Relaxed structures from a DFT study of gaseous TaCl4; name: tantalum tetrachloride

They can include metastable forms and fragments. An ion may have rearranged or come apart. Learned potentials proposed many of the starting structures.

The cation of TaCl4 (4 Cl and 1 Ta atoms, charge +1, singlet), relaxed in ωB97X-D3(BJ):
5
pbc="F F F"
Ta 0.001 0 0
Cl 0.945 -1.648 -1.116
Cl 1.124 1.862 -0.347
Cl 0.005 -0.472 2.151
Cl -2.075 0.259 -0.688

The anion of TaCl4 (4 Cl and 1 Ta atoms, charge -1, triplet), relaxed in ωB97X-D3(BJ):
5
pbc="F F F"
Ta -0.001 0 -0.001
Cl 0.906 -1.865 -1.161
Cl 1.357 1.908 -0.398
Cl -0.051 -0.459 2.328
Cl -2.211 0.417 -0.768
